Relaxed surfaces of BeGa2S4 (I-4)

Miller indices refer to the conventional cell with roughly a = 5.2 Å, c = 10.1 Å. A slab's termination, or an adsorbate's site, needn't be the most stable one. Unless it was free, the lattice is the bulk crystal's, which may come from another functional.

A (100) slab (5 Be, 10 Ga and 20 S atoms), relaxed in r2SCAN:
35
Lattice="5.0992 0 0 0 10.336 0 0 0 26.9134" pbc="T T F"
S 3.855 9.115 6.919
S 1.394 6.322 7.049
Ga 0.015 7.655 8.08
Be 2.246 5.546 8.635
Ga 2.868 9.907 8.671
S 1.271 3.902 9.489
S 3.958 1.308 9.63
S 3.765 6.484 9.611
S 1.13 9.052 9.713
Be 0.032 0.049 10.926
Ga 2.538 2.608 10.883
Ga 5.07 5.169 10.915
S 3.859 9.092 12.074
S 1.175 1.309 12.159
S 1.385 6.442 12.208
S 3.789 3.885 12.295
Ga 2.55 0.019 13.457
Be 2.55 5.174 13.457
Ga 0 7.756 13.457
S 1.31 3.885 14.618
S 3.714 6.442 14.705
S 3.924 1.309 14.754
S 1.24 9.092 14.84
Be 5.067 0.049 15.988
Ga 2.561 2.608 16.031
Ga 0.03 5.169 15.998
S 3.97 9.052 17.2
S 1.141 1.308 17.283
S 1.334 6.484 17.302
S 3.828 3.902 17.425
Ga 2.231 9.907 18.242
Be 2.854 5.546 18.279
Ga 5.084 7.655 18.834
S 3.705 6.322 19.864
S 1.244 9.115 19.995
